Relaxed structures: BeHg3Te3S

In BeHg3Te3S, every Hg atom was replaced by Zn, Cd or Pb. Each began in the structure of BeHg3Te3S, and the atoms and the lattice relaxed within its symmetry.

BeHg3Te3S (R3m), relaxed in r2SCAN:
{"group": "R3m", "cell": {"a": 8.755, "c": 10.63}, "sites": [["Be", "3a", 0, 0, 0.041], ["Hg", "9b", 0.1675, 0.335, 0.3158], ["S", "3a", 0, 0, 0.2354], ["Te", "9b", 0.1884, 0.3768, 0.5921]]}

BeCd3Te3S (R3m), relaxed in PBEsol:
{"group": "R3m", "cell": {"a": 8.666, "c": 10.422}, "sites": [["Be", "3a", 0, 0, 0.0245], ["Cd", "9b", 0.0151, 0.5075, 0.9905], ["S", "3a", 0, 0, 0.2279], ["Te", "9b", 0.1835, 0.3669, 0.592]]}

BePb3Te3S (R3m), relaxed in PBEsol:
{"group": "R3m", "cell": {"a": 8.488, "c": 12.706}, "sites": [["Be", "3a", 0, 0, 0.0174], ["Pb", "9b", 0.0614, 0.5307, 0.0085], ["S", "3a", 0, 0, 0.176], ["Te", "9b", 0.1837, 0.3675, 0.5937]]}

BePb3Te3S (R3m), held on the lattice of BeHg3Te3S, relaxed in r2SCAN:
{"group": "R3m", "cell": {"a": 8.756, "c": 10.631}, "sites": [["Be", "3a", 0, 0, 0.9767], ["Pb", "9b", 0.071, 0.5355, 0.0057], ["S", "3a", 0, 0, 0.1585], ["Te", "9b", 0.1754, 0.3507, 0.6159]]}

BePb3Te3S (R3m), held on the lattice of BeHg3Te3S, relaxed in PBEsol:
{"group": "R3m", "cell": {"a": 8.666, "c": 10.519}, "sites": [["Be", "3a", 0, 0, 0.968], ["Pb", "9b", 0.0772, 0.5386, 0.0076], ["S", "3a", 0, 0, 0.1534], ["Te", "9b", 0.1748, 0.3496, 0.6186]]}
